Relaxed point defects in MoW6Si14N28 (R3)

Each is one defect in a periodic cell, named by the atoms that it adds and removes. Nearby atoms may have rearranged, and its site needn't be the most stable one. Unless it was free, the lattice is the bulk crystal's, which may come from another functional.

One interstitial N atom (Mo3N85Si42W18, charge +1, atomic moments summing to 1.4 μB), loosely relaxed in r2SCAN+rVV10:
148
Lattice="0 -4.4196 9.9396 -11.4823 -6.6293 0 0 -13.2587 0" pbc="T T T"
W -10.942 -18.306 0
Mo -7.656 -8.836 0.014
W -10.395 -7.888 0.01
W -5.461 -6.94 0.023
W -8.209 -5.988 0.031
W -6.012 -4.098 0.009
N -7.101 -16.087 1.246
N -9.83 -15.145 1.24
N -4.919 -14.202 1.219
N -7.657 -13.26 1.212
N -10.403 -12.319 1.223
N -2.739 -12.316 1.238
N -5.467 -11.363 1.217
N -8.212 -10.429 1.225
N -0.553 -10.423 1.246
N -10.932 -9.473 1.246
N -3.273 -9.471 1.245
N -5.994 -8.517 1.25
N -1.1 -7.566 1.242
N -1.643 -4.731 1.242
N -4.375 -3.791 1.247
N -2.176 -1.893 1.24
N -9.303 -17.98 1.26
N -0.006 -13.256 1.252
N -8.762 -7.568 1.268
N -3.822 -6.626 1.257
N -6.56 -5.676 1.27
Si -4.909 -14.217 2.947
Si -7.659 -13.265 2.937
Si -5.461 -11.363 2.941
Si -8.209 -10.414 2.949
Si -9.298 -17.987 2.996
Si -4.371 -17.046 2.982
Si -7.106 -16.095 2.981
Si -2.182 -15.153 2.975
Si -9.844 -15.149 2.974
Si -0.002 -13.256 2.989
Si -10.408 -12.316 2.951
Si -2.735 -12.313 2.973
Si -0.549 -10.415 2.98
Si -10.935 -9.471 2.981
Si -3.28 -9.469 2.981
Si -6.007 -8.507 2.976
Si -8.75 -7.573 3.001
Si -1.096 -7.576 2.977
Si -3.823 -6.625 2.993
Si -6.561 -5.675 3.004
Si -1.642 -4.733 2.977
N -6.004 -12.956 3.392
N -8.768 -12.002 3.398
N -6.557 -10.088 3.406
N -9.845 -19.567 3.487
N -7.656 -17.669 3.484
N -10.393 -16.723 3.477
N -5.464 -15.781 3.467
N -8.201 -14.83 3.467
N -0.544 -14.838 3.475
N -10.939 -13.889 3.466
N -3.28 -13.892 3.462
N -1.098 -11.994 3.474
N -3.833 -11.05 3.465
N -9.293 -9.16 3.478
N -1.642 -9.153 3.473
N -4.37 -8.205 3.48
N -7.106 -7.258 3.487
N -2.183 -6.31 3.477
N -4.917 -5.363 3.485
N -0.001 -4.421 3.465
N -2.732 -3.47 3.471
N -7.11 -11.689 5.173
N -8.204 -19.253 6.444
N -10.936 -18.311 6.448
N -6.015 -17.363 6.438
N -8.75 -16.408 6.445
N -1.094 -16.412 6.448
N -3.824 -15.468 6.448
N -1.631 -13.574 6.449
N -0.005 -8.841 6.448
N -2.733 -7.89 6.449
N -5.468 -6.944 6.448
N -3.279 -5.05 6.445
N -10.384 -21.154 6.457
N -6.559 -14.518 6.462
N -9.3 -13.568 6.466
N -4.371 -12.631 6.466
N -9.844 -10.732 6.471
N -2.193 -10.734 6.454
N -4.924 -9.785 6.469
N -7.653 -8.838 6.471
N -0.547 -5.995 6.45
N -7.109 -11.68 6.567
Si -9.843 -19.57 6.94
Si -4.918 -18.623 6.932
Si -7.657 -17.674 6.929
Si -10.392 -16.732 6.933
Si -2.733 -16.734 6.937
Si -5.459 -15.799 6.934
Si -0.543 -14.837 6.945
Si -10.954 -13.897 6.943
Si -3.26 -13.9 6.943
Si -1.092 -11.995 6.942
Si -1.644 -9.154 6.941
Si -4.365 -8.192 6.946
Si -7.107 -7.24 6.943
Si -2.188 -6.311 6.94
Si -0.018 -4.416 6.947
Si -8.206 -14.841 6.952
Si -5.94 -13.026 7.042
Si -8.86 -12.015 7.048
Si -3.82 -11.048 6.961
Si -6.526 -9.995 7.047
Si -9.3 -9.147 6.966
N -9.294 -22.414 8.696
N -7.103 -20.521 8.677
N -9.831 -19.575 8.674
N -4.924 -18.618 8.665
N -7.657 -17.677 8.663
N -10.396 -16.734 8.667
N -2.73 -16.735 8.672
N -5.469 -15.776 8.667
N -8.207 -14.834 8.679
N -0.549 -14.847 8.68
N -10.932 -13.884 8.678
N -3.272 -13.886 8.677
N -6.011 -12.925 8.72
N -8.745 -11.978 8.728
N -1.103 -11.989 8.675
N -11.48 -11.046 8.683
N -3.835 -11.048 8.691
N -6.57 -10.114 8.727
N -1.649 -9.149 8.676
N -4.381 -8.219 8.679
N -2.173 -6.312 8.674
W -8.744 -20.829 9.935
Mo -11.48 -19.885 9.929
W -6.556 -18.936 9.916
W -9.3 -17.997 9.915
W -1.639 -17.997 9.931
W -4.373 -17.046 9.915
W -7.114 -16.099 9.914
W -9.848 -15.159 9.922
W -2.184 -15.158 9.93
W -4.907 -14.206 9.935
W -2.728 -12.306 9.935
W -0.556 -10.416 9.922
W -3.285 -9.467 9.936
W -1.09 -7.574 9.93
Mo -3.823 -6.63 9.922

One interstitial N atom (Mo3N85Si42W18, charge -1), loosely relaxed in r2SCAN+rVV10:
148
Lattice="0 -4.4196 9.9396 -11.4823 -6.6293 0 0 -13.2587 0" pbc="T T T"
W -9.299 -13.587 0.026
W -7.121 -11.686 0
W -9.85 -10.757 0.025
Mo -0.002 -8.845 0.01
W -0.551 -6.007 0.023
W -1.087 -3.157 0.002
N -9.292 -18.001 1.231
N -7.073 -16.129 1.222
N -4.926 -14.201 1.247
N 0 -13.252 1.244
N -2.739 -12.316 1.247
N -5.477 -11.363 1.244
N -8.204 -10.417 1.245
N -0.558 -10.428 1.244
N -10.929 -9.455 1.248
N -3.297 -9.476 1.233
N -6.015 -8.524 1.223
N -8.757 -7.565 1.231
N -3.866 -6.638 1.214
N -6.568 -5.696 1.218
N -4.371 -3.812 1.234
N -2.176 -1.892 1.25
N -9.818 -15.177 1.262
N -7.654 -13.264 1.261
N -10.406 -12.36 1.323
N -1.127 -7.58 1.26
N -1.643 -4.735 1.255
Si -3.921 -6.61 2.943
Si -6.585 -5.688 2.949
Si -9.292 -18.016 2.963
Si -4.339 -17.058 2.967
Si -7.014 -16.141 2.951
Si -9.664 -15.254 2.991
Si -2.18 -15.147 2.984
Si -4.912 -14.203 2.982
Si -7.664 -13.256 3.01
Si -0.005 -13.239 2.978
Si -2.734 -12.305 2.981
Si -5.48 -11.369 2.979
Si -8.196 -10.399 2.978
Si -0.549 -10.394 2.977
Si -3.316 -9.486 2.966
Si -10.932 -9.441 2.983
Si -6.028 -8.526 2.954
Si -8.752 -7.575 2.962
Si -1.298 -7.545 2.988
Si -1.617 -4.738 3.004
Si -10.404 -12.365 3.13
N -7.653 -17.69 3.446
N -8.023 -14.899 3.446
N -4.401 -8.207 3.447
N -2.363 -6.248 3.44
N -9.841 -19.579 3.465
N -10.377 -16.777 3.461
N -5.403 -15.8 3.466
N -0.546 -14.804 3.474
N -3.273 -13.882 3.475
N -6.002 -12.941 3.479
N -1.096 -11.978 3.471
N -8.699 -11.934 3.492
N -3.843 -11.057 3.471
N -11.474 -10.966 3.49
N -6.552 -10.088 3.464
N -1.695 -9.177 3.461
N -9.287 -9.132 3.466
N -7.114 -7.262 3.451
N -4.975 -5.349 3.455
N -2.719 -3.462 3.474
N -10.199 -13.974 3.858
N -0.086 -6.871 3.859
N -4.376 -12.631 6.444
N -7.109 -11.682 6.444
N -4.919 -9.787 6.44
N -7.657 -8.838 6.443
N -10.392 -21.146 6.459
N -8.204 -19.258 6.461
N -10.937 -18.311 6.477
N -6.021 -17.368 6.461
N -8.754 -16.422 6.473
N -1.097 -16.412 6.462
N -11.478 -15.474 6.477
N -3.832 -15.473 6.457
N -6.568 -14.53 6.458
N -9.287 -13.572 6.505
N -1.642 -13.571 6.46
N -9.845 -10.73 6.455
N -2.184 -10.733 6.46
N -2.728 -7.893 6.459
N -5.465 -6.947 6.451
N -0.546 -5.99 6.509
N -3.282 -5.054 6.462
Si -4.922 -18.628 6.947
Si -2.737 -16.734 6.946
Si -5.474 -15.789 6.945
Si -0.55 -14.835 6.949
Si -3.284 -13.893 6.938
Si -6.02 -12.948 6.93
Si -8.749 -11.994 6.942
Si -3.828 -11.051 6.931
Si -6.562 -10.104 6.922
Si -9.298 -9.153 6.935
Si -4.369 -8.21 6.937
Si -7.106 -7.262 6.938
Si -9.843 -19.572 6.962
Si -7.66 -17.681 6.959
Si -10.391 -16.733 6.973
Si -8.208 -14.841 6.959
Si -10.932 -13.89 6.952
Si -1.095 -11.995 6.961
Si -1.635 -9.154 6.955
Si -2.183 -6.314 6.954
Si -0.001 -4.415 6.951
N -9.302 -22.408 8.669
N -7.098 -20.521 8.67
N -9.833 -19.574 8.695
N -4.929 -18.62 8.681
N -7.664 -17.686 8.694
N -10.394 -16.75 8.712
N -2.739 -16.74 8.68
N -5.48 -15.792 8.679
N -8.219 -14.865 8.693
N -0.554 -14.841 8.682
N -10.929 -13.905 8.694
N -3.282 -13.896 8.672
N -6.013 -12.955 8.661
N -8.761 -11.985 8.674
N -1.101 -11.992 8.694
N -3.831 -11.055 8.664
N -6.568 -10.109 8.654
N -1.635 -9.158 8.691
N -4.368 -8.221 8.669
N -2.18 -6.317 8.688
N -0.002 -4.41 8.685
W -10.942 -22.725 9.931
W -8.735 -20.844 9.927
W -6.557 -18.944 9.936
W -1.64 -17.999 9.935
W -4.381 -17.048 9.933
W -2.193 -15.161 9.931
W -4.928 -14.213 9.921
Mo -7.664 -13.263 9.919
W -10.391 -12.309 9.928
W -2.745 -12.316 9.924
W -5.481 -11.377 9.903
W -8.208 -10.419 9.915
W -3.283 -9.478 9.926
W -6.005 -8.54 9.911
Mo -3.825 -6.633 9.933

One interstitial N atom (Mo3N85Si42W18, charge -3), loosely relaxed in r2SCAN+rVV10:
148
Lattice="0 -4.4196 9.9396 -11.4823 -6.6293 0 0 -13.2587 0" pbc="T T T"
W -10.924 -18.313 0.008
Mo -3.825 -15.437 0.036
W -1.643 -13.578 0.03
W -4.4 -12.582 0.004
W -2.169 -10.752 0.031
W -10.409 -7.898 0.034
W -1.102 -3.164 0.006
N -9.279 -17.988 1.243
N -7.102 -16.099 1.23
N -9.825 -15.15 1.233
N -7.653 -13.247 1.226
N -10.394 -12.32 1.233
N -5.486 -11.337 1.178
N -8.198 -10.423 1.223
N -3.276 -9.469 1.242
N -6.003 -8.519 1.203
N -8.753 -7.568 1.25
N -1.104 -7.564 1.229
N -3.837 -6.632 1.214
N -6.555 -5.691 1.213
N -1.654 -4.747 1.24
N -4.384 -3.798 1.249
N -4.945 -14.167 1.256
N 0 -13.254 1.281
N -2.745 -12.314 1.274
N -0.527 -10.424 1.263
N -10.941 -9.492 1.262
N -2.172 -1.894 1.28
Si -7.637 -13.242 2.949
Si -8.181 -10.42 2.943
Si -6.011 -8.543 2.924
Si -3.835 -6.639 2.944
Si -6.556 -5.689 2.941
Si -11.481 -19.887 3.005
Si -9.286 -17.993 2.971
Si -4.377 -17.047 2.969
Si -7.1 -16.093 2.96
Si -9.835 -15.152 2.961
Si -2.191 -15.15 3.004
Si -4.931 -14.179 2.974
Si -10.384 -12.314 2.963
Si -2.753 -12.302 2.991
Si -0.546 -10.418 2.99
Si -10.933 -9.477 2.987
Si -3.294 -9.484 2.956
Si -8.74 -7.581 2.972
Si -1.097 -7.581 2.955
Si -1.646 -4.742 2.968
N -8.198 -14.831 3.446
N -8.747 -11.993 3.447
N -4.379 -8.212 3.444
N -7.097 -7.262 3.442
N -9.832 -19.57 3.481
N -7.642 -17.678 3.453
N -10.379 -16.729 3.473
N -5.463 -15.78 3.46
N -0.543 -14.842 3.496
N -10.937 -13.893 3.454
N -3.287 -13.888 3.486
N -6.032 -12.965 3.493
N -1.094 -11.997 3.488
N -3.797 -11.037 3.5
N -6.585 -10.069 3.474
N -9.293 -9.161 3.459
N -1.641 -9.151 3.459
N -2.194 -6.321 3.453
N -4.92 -5.373 3.453
N -0.005 -4.431 3.469
N -2.735 -3.48 3.477
Si -5.474 -11.355 3.925
N -5.469 -11.358 5.602
N -8.193 -19.255 6.441
N -10.94 -18.316 6.445
N -6.019 -17.32 6.438
N -8.755 -16.407 6.441
N -6.566 -14.484 6.384
N -2.215 -10.745 6.399
N -7.63 -8.852 6.4
N -10.351 -21.167 6.455
N -1.098 -16.42 6.482
N -3.791 -15.521 6.462
N -9.374 -13.607 6.467
N -1.568 -13.62 6.469
N -9.909 -10.728 6.475
N -0.037 -8.861 6.456
N -2.703 -7.835 6.478
N -5.461 -6.858 6.47
N -0.55 -5.99 6.483
N -3.274 -5.051 6.483
N -4.201 -12.825 6.613
N -7.372 -11.725 6.616
N -4.836 -9.532 6.623
Si -5.976 -12.812 6.724
Si -3.962 -11.074 6.717
Si -6.474 -10.199 6.721
Si -9.833 -19.575 6.93
Si -7.654 -17.666 6.929
Si -10.397 -16.734 6.929
Si -5.468 -15.723 6.901
Si -8.191 -14.806 6.919
Si -1.124 -11.998 6.919
Si -9.247 -9.181 6.928
Si -1.693 -9.18 6.929
Si -7.089 -7.281 6.917
Si -4.932 -18.562 6.966
Si -2.728 -16.751 6.984
Si -0.492 -14.857 6.965
Si -3.174 -13.998 7.025
Si -10.982 -13.924 6.963
Si -8.9 -12.03 7.027
Si -4.334 -8.055 7.03
Si -2.174 -6.293 6.984
Si -0.025 -4.413 6.982
N -5.467 -15.762 8.631
N -6.002 -12.93 8.606
N -3.834 -11.046 8.614
N -6.559 -10.109 8.615
N -9.289 -22.418 8.668
N -7.099 -20.519 8.657
N -9.828 -19.572 8.665
N -4.922 -18.587 8.694
N -7.652 -17.675 8.661
N -10.395 -16.735 8.664
N -2.722 -16.74 8.712
N -0.532 -14.865 8.697
N -8.207 -14.837 8.654
N -3.21 -13.953 8.733
N -10.957 -13.893 8.697
N -8.844 -12.003 8.737
N -1.104 -11.989 8.657
N -1.658 -9.153 8.668
N -4.353 -8.126 8.741
N -2.177 -6.298 8.714
N -0.014 -4.426 8.714
W -8.736 -20.835 9.916
Mo -11.476 -19.887 9.925
W -6.56 -18.93 9.921
W -9.293 -17.994 9.916
W -7.086 -16.082 9.91
W -9.842 -15.162 9.922
W -4.921 -14.213 9.901
Mo -7.653 -13.25 9.903
W -2.74 -12.308 9.905
W -5.465 -11.369 9.865
W -8.196 -10.421 9.911
W -0.557 -10.419 9.915
W -3.298 -9.472 9.912
W -6.013 -8.53 9.908

One interstitial N atom (Mo3N85Si42W18, charge -2, atomic moments summing to 0.9 μB), loosely relaxed in r2SCAN+rVV10:
148
Lattice="0 -4.4196 9.9396 -11.4823 -6.6293 0 0 -13.2587 0" pbc="T T T"
W -10.924 -18.313 0.009
Mo -3.826 -15.44 0.034
W -1.642 -13.574 0.029
W -2.159 -10.748 0.031
W -10.41 -7.897 0.036
W -1.105 -3.163 0.008
N -5.485 -11.334 1.12
N -9.28 -17.988 1.243
N -7.102 -16.102 1.229
N -9.825 -15.15 1.231
N -4.948 -14.171 1.248
N -7.652 -13.252 1.219
N -10.39 -12.319 1.23
N -8.199 -10.42 1.215
N -3.271 -9.468 1.236
N -6.007 -8.514 1.199
N -8.756 -7.567 1.25
N -1.1 -7.563 1.228
N -3.838 -6.636 1.215
N -6.558 -5.69 1.215
N -1.654 -4.746 1.241
N -4.384 -3.798 1.249
N -0.002 -13.253 1.278
N -2.742 -12.309 1.266
N -0.524 -10.422 1.261
N -10.943 -9.491 1.26
N -2.175 -1.892 1.278
Si -7.637 -13.241 2.948
Si -8.181 -10.422 2.942
Si -6.01 -8.542 2.927
Si -3.834 -6.637 2.948
Si -6.556 -5.689 2.946
Si -9.286 -17.993 2.973
Si -4.376 -17.046 2.972
Si -7.1 -16.094 2.961
Si -9.834 -15.151 2.961
Si -2.19 -15.15 3.005
Si -4.928 -14.178 2.972
Si 0.001 -13.257 3.006
Si -10.385 -12.314 2.964
Si -2.753 -12.302 2.99
Si -0.545 -10.417 2.991
Si -10.932 -9.478 2.988
Si -3.295 -9.482 2.958
Si -8.741 -7.581 2.975
Si -1.097 -7.579 2.958
Si -1.646 -4.741 2.971
N -8.196 -14.828 3.443
N -8.745 -11.993 3.444
N -4.379 -8.212 3.443
N -7.096 -7.265 3.441
N -9.833 -19.57 3.481
N -7.642 -17.678 3.454
N -10.379 -16.728 3.472
N -5.463 -15.776 3.457
N -0.541 -14.842 3.494
N -10.936 -13.893 3.452
N -3.287 -13.885 3.481
N -6.026 -12.952 3.477
N -1.096 -11.995 3.483
N -3.809 -11.039 3.485
N -6.574 -10.082 3.456
N -9.29 -9.164 3.456
N -1.643 -9.151 3.456
N -2.194 -6.32 3.454
N -4.92 -5.371 3.454
N -0.004 -4.431 3.468
N -2.734 -3.478 3.477
Si -5.472 -11.354 3.953
N -5.471 -11.358 5.617
N -8.193 -19.257 6.442
N -10.94 -18.316 6.448
N -6.019 -17.321 6.435
N -8.754 -16.407 6.443
N -6.567 -14.481 6.384
N -2.218 -10.747 6.404
N -7.628 -8.856 6.403
N -10.35 -21.168 6.457
N -1.097 -16.419 6.483
N -3.791 -15.52 6.46
N -9.375 -13.607 6.469
N -1.569 -13.619 6.473
N -9.909 -10.729 6.477
N -0.038 -8.862 6.459
N -2.703 -7.836 6.48
N -5.461 -6.861 6.471
N -0.551 -5.99 6.485
N -3.275 -5.05 6.484
N -4.205 -12.826 6.622
N -7.371 -11.727 6.627
N -4.836 -9.536 6.633
Si -5.977 -12.813 6.727
Si -3.96 -11.075 6.729
Si -6.474 -10.2 6.731
Si -9.832 -19.576 6.93
Si -7.654 -17.668 6.923
Si -10.397 -16.734 6.929
Si -5.468 -15.724 6.89
Si -8.192 -14.806 6.915
Si -1.123 -11.998 6.92
Si -9.247 -9.182 6.929
Si -1.693 -9.18 6.93
Si -7.089 -7.283 6.916
Si -4.932 -18.565 6.959
Si -2.727 -16.751 6.978
Si -0.491 -14.857 6.964
Si -3.173 -13.999 7.023
Si -10.983 -13.925 6.963
Si -8.902 -12.031 7.027
Si -4.333 -8.056 7.031
Si -2.174 -6.293 6.982
Si -0.025 -4.414 6.981
N -5.468 -15.763 8.623
N -6.008 -12.926 8.618
N -3.835 -11.052 8.624
N -6.562 -10.109 8.623
N -9.289 -22.419 8.671
N -7.099 -20.524 8.659
N -9.828 -19.574 8.667
N -4.925 -18.595 8.694
N -7.653 -17.682 8.661
N -10.393 -16.734 8.667
N -2.719 -16.737 8.712
N -0.528 -14.863 8.699
N -8.21 -14.832 8.656
N -3.207 -13.951 8.739
N -10.959 -13.891 8.7
N -8.845 -12.001 8.74
N -1.101 -11.987 8.662
N -1.66 -9.153 8.671
N -4.353 -8.13 8.744
N -2.18 -6.297 8.716
N -0.014 -4.425 8.716
W -8.735 -20.836 9.917
Mo -11.475 -19.887 9.926
W -6.562 -18.937 9.919
W -9.291 -17.998 9.914
W -4.395 -17.011 9.936
W -7.093 -16.084 9.901
W -9.843 -15.155 9.922
W -4.923 -14.208 9.899
Mo -7.659 -13.245 9.905
W -2.73 -12.308 9.907
W -5.472 -11.364 9.868
W -8.198 -10.42 9.915
W -0.555 -10.415 9.917
W -3.298 -9.474 9.915
W -6.011 -8.533 9.911

One interstitial Si atom (Mo3N84Si43W18, charge +4), loosely relaxed in r2SCAN+rVV10:
148
Lattice="0 -4.4196 9.9396 -11.4823 -6.6293 0 0 -13.2587 0" pbc="T T T"
W -10.943 -18.305 -0.001
Mo -3.831 -15.465 0.018
W -2.722 -7.883 0.012
W -5.463 -6.952 0.048
W -8.208 -5.989 0.025
W -0.547 -5.992 0.02
W -3.282 -5.048 0.025
W -6.013 -4.11 0.014
W -1.095 -3.15 0.006
N -7.102 -16.092 1.247
N -9.827 -15.144 1.243
N 0 -13.258 1.249
N -7.644 -13.228 1.169
N -2.744 -12.315 1.238
N -5.501 -11.365 1.168
N -8.187 -10.453 1.177
N -0.555 -10.426 1.247
N -10.927 -9.468 1.247
N -3.28 -9.472 1.247
N -9.302 -17.983 1.258
N -4.971 -14.146 1.287
N -10.331 -12.302 1.291
N -6.019 -8.584 1.308
N -8.757 -7.57 1.259
N -1.09 -7.566 1.267
N -3.822 -6.634 1.284
N -6.567 -5.687 1.282
N -1.637 -4.723 1.273
N -4.387 -3.793 1.273
N -2.179 -1.882 1.261
Si -7.693 -13.361 2.807
Si -5.359 -11.341 2.808
Si -8.275 -10.329 2.814
Si -9.302 -17.988 2.993
Si -4.369 -17.054 3.009
Si -7.105 -16.125 2.977
Si -9.863 -15.17 2.97
Si -2.184 -15.155 2.995
Si -4.881 -14.251 3.005
Si -0.001 -13.253 2.986
Si -10.449 -12.32 3.012
Si -2.708 -12.318 2.967
Si -0.547 -10.418 2.982
Si -10.962 -9.455 2.978
Si -3.255 -9.452 2.979
Si -5.99 -8.465 3.029
Si -1.097 -7.573 3.001
Si -8.757 -7.545 2.988
Si -3.818 -6.618 3.022
Si -6.559 -5.675 3.017
Si -1.65 -4.731 3.008
N -9.847 -19.564 3.489
N -7.661 -17.677 3.495
N -10.394 -16.728 3.483
N -5.48 -15.779 3.508
N -8.202 -14.837 3.457
N -0.548 -14.829 3.487
N -10.922 -13.892 3.506
N -3.284 -13.876 3.5
N -1.093 -11.994 3.478
N -11.473 -11.036 3.507
N -3.825 -11.047 3.453
N -1.634 -9.153 3.487
N -9.297 -9.15 3.464
N -4.365 -8.218 3.519
N -7.117 -7.268 3.517
N -2.179 -6.31 3.508
N -4.922 -5.367 3.513
N -2.736 -3.465 3.501
N -6.111 -12.83 3.561
N -8.605 -11.967 3.566
N -6.609 -10.237 3.567
Si -7.106 -11.679 4.599
N -7.108 -11.681 6.337
N -8.204 -19.264 6.434
N -6.013 -17.369 6.427
N -8.756 -16.412 6.433
N -1.093 -16.41 6.448
N -3.819 -15.462 6.434
N -6.562 -14.51 6.431
N -9.302 -13.564 6.436
N -10.383 -21.157 6.455
N -10.937 -18.311 6.458
N -1.629 -13.568 6.458
N -4.374 -12.623 6.459
N -9.842 -10.732 6.451
N -2.194 -10.733 6.477
N -4.923 -9.79 6.473
N -7.651 -8.851 6.46
N -0.009 -8.844 6.46
N -2.733 -7.893 6.471
N -5.464 -6.952 6.456
N -0.552 -5.995 6.456
N -3.28 -5.052 6.452
Si -9.844 -19.573 6.935
Si -4.916 -18.627 6.931
Si -7.658 -17.682 6.9
Si -10.396 -16.735 6.935
Si -2.731 -16.733 6.929
Si -5.455 -15.801 6.9
Si -8.213 -14.845 6.923
Si -0.543 -14.835 6.945
Si -10.962 -13.898 6.938
Si -3.254 -13.897 6.938
Si -7.106 -7.244 6.938
Si -0.024 -4.415 6.943
Si -5.945 -13.019 7.017
Si -8.856 -12.013 7.016
Si -1.089 -11.993 6.958
Si -3.814 -11.046 6.985
Si -6.527 -10.009 7.035
Si -1.645 -9.155 6.964
Si -9.304 -9.146 6.966
Si -4.361 -8.193 6.965
Si -2.192 -6.312 6.952
N -7.66 -17.691 8.641
N -5.461 -15.771 8.638
N -9.293 -22.415 8.695
N -7.101 -20.532 8.679
N -9.834 -19.574 8.677
N -4.922 -18.625 8.677
N -10.402 -16.734 8.682
N -2.732 -16.736 8.672
N -8.216 -14.827 8.651
N -0.549 -14.843 8.685
N -10.936 -13.887 8.679
N -3.272 -13.873 8.679
N -6.022 -12.904 8.701
N -8.719 -11.973 8.696
N -1.098 -11.976 8.701
N -11.478 -11.046 8.682
N -3.838 -11.048 8.718
N -6.567 -10.146 8.718
N -1.646 -9.153 8.708
N -4.378 -8.223 8.705
N -2.184 -6.314 8.695
W -7.113 -16.099 9.849
W -8.746 -20.833 9.935
W -6.555 -18.946 9.907
W -9.302 -18 9.908
W -1.638 -17.996 9.934
W -4.371 -17.047 9.904
W -9.852 -15.156 9.913
W -2.184 -15.155 9.929
W -4.907 -14.197 9.915
Mo -7.655 -13.252 9.937
Mo 0.001 -13.256 9.939
W -10.391 -12.305 9.937

One interstitial Si atom (Mo3N84Si43W18, charge +3, atomic moments summing to 0.6 μB), loosely relaxed in r2SCAN+rVV10:
148
Lattice="0 -4.4196 9.9396 -11.4823 -6.6293 0 0 -13.2587 0" pbc="T T T"
W -10.946 -18.307 0.003
Mo -3.83 -15.466 0.001
Mo -7.662 -8.834 0.005
W -10.399 -7.886 0.011
W -2.723 -7.884 0.011
W -5.463 -6.946 0.049
W -8.217 -5.99 0.037
W -0.546 -5.992 0.021
W -3.285 -5.048 0.023
W -6.015 -4.108 0.019
W -1.095 -3.154 0.005
N -5.487 -11.366 1.15
N -7.103 -16.086 1.245
N -9.83 -15.145 1.243
N -4.95 -14.17 1.242
N -7.657 -13.238 1.164
N -2.746 -12.317 1.23
N -8.203 -10.453 1.182
N -0.558 -10.426 1.248
N -3.277 -9.472 1.243
N -9.307 -17.98 1.264
N -0.009 -13.257 1.255
N -10.33 -12.305 1.294
N -10.933 -9.472 1.253
N -6.009 -8.559 1.282
N -8.763 -7.572 1.27
N -1.089 -7.566 1.266
N -3.819 -6.631 1.282
N -6.567 -5.683 1.288
N -1.637 -4.726 1.271
N -4.382 -3.789 1.267
N -2.182 -1.887 1.253
Si -7.67 -13.333 2.824
Si -5.359 -11.344 2.796
Si -8.243 -10.354 2.841
Si -11.48 -19.884 2.991
Si -9.298 -17.987 2.999
Si -4.363 -17.052 3.002
Si -7.1 -16.113 2.975
Si -9.85 -15.164 2.973
Si -2.179 -15.156 2.987
Si -4.884 -14.244 2.962
Si -10.406 -12.315 3.028
Si -2.708 -12.32 2.961
Si -0.545 -10.416 2.983
Si -10.946 -9.461 2.985
Si -3.254 -9.45 2.976
Si -5.991 -8.475 3.003
Si -8.75 -7.555 2.998
Si -1.086 -7.569 3
Si -3.814 -6.619 3.018
Si -6.556 -5.673 3.021
Si -1.635 -4.733 3.007
N -6.056 -12.906 3.417
N -3.815 -11.046 3.438
N -6.585 -10.159 3.445
N -9.843 -19.565 3.493
N -7.656 -17.671 3.495
N -10.391 -16.725 3.484
N -5.467 -15.778 3.488
N -8.195 -14.83 3.452
N -0.543 -14.833 3.486
N -10.913 -13.889 3.506
N -3.28 -13.883 3.478
N -1.092 -11.994 3.477
N -11.461 -11.041 3.509
N -9.287 -9.158 3.467
N -1.63 -9.149 3.485
N -4.363 -8.212 3.505
N -7.108 -7.264 3.511
N -2.173 -6.309 3.506
N -4.915 -5.364 3.509
N -2.726 -3.468 3.495
N -8.556 -11.962 3.572
Si -6.815 -11.636 4.734
N -8.212 -19.264 6.434
N -6.023 -17.364 6.42
N -8.765 -16.409 6.434
N -1.102 -16.41 6.446
N -3.827 -15.462 6.431
N -6.575 -14.5 6.437
N -3.287 -5.053 6.445
N -10.391 -21.158 6.456
N -10.945 -18.312 6.458
N -9.323 -13.566 6.452
N -1.638 -13.569 6.458
N -4.391 -12.627 6.479
N -7.178 -11.687 6.481
N -9.862 -10.734 6.465
N -2.207 -10.736 6.476
N -4.945 -9.794 6.491
N -7.661 -8.856 6.469
N -0.021 -8.845 6.462
N -2.745 -7.897 6.469
N -5.475 -6.953 6.45
N -0.562 -5.997 6.457
Si -9.851 -19.574 6.937
Si -4.926 -18.626 6.92
Si -7.666 -17.68 6.899
Si -10.404 -16.734 6.938
Si -2.74 -16.733 6.924
Si -5.466 -15.794 6.897
Si -8.226 -14.839 6.927
Si -0.551 -14.837 6.945
Si -10.973 -13.9 6.945
Si -3.266 -13.898 6.94
Si -7.115 -7.249 6.937
Si -2.201 -6.314 6.948
Si -0.035 -4.416 6.948
Si -5.972 -13.007 7.043
Si -8.873 -12.014 7.038
Si -1.098 -11.993 6.958
Si -3.83 -11.048 6.985
Si -9.316 -9.152 6.969
Si -1.656 -9.158 6.964
Si -4.376 -8.197 6.964
Si -6.551 -10.023 7.065
N -7.666 -17.688 8.637
N -5.467 -15.768 8.632
N -9.297 -22.417 8.7
N -7.106 -20.535 8.676
N -9.839 -19.578 8.676
N -4.926 -18.627 8.661
N -10.405 -16.734 8.681
N -2.73 -16.735 8.664
N -8.222 -14.826 8.655
N -0.55 -14.845 8.684
N -10.942 -13.885 8.684
N -3.27 -13.875 8.678
N -6.022 -12.908 8.72
N -8.751 -11.977 8.723
N -1.1 -11.975 8.699
N -3.838 -11.047 8.717
N -6.573 -10.133 8.742
N -1.648 -9.156 8.705
N -4.383 -8.224 8.701
N -2.183 -6.318 8.688
N -0.003 -4.419 8.687
W -8.748 -20.832 9.936
W -6.559 -18.945 9.898
W -9.305 -18.002 9.908
W -1.643 -17.999 9.931
W -4.37 -17.05 9.889
W -7.118 -16.099 9.853
W -9.857 -15.158 9.917
W -2.185 -15.156 9.926
W -4.906 -14.196 9.913
Mo -0.003 -13.257 9.939
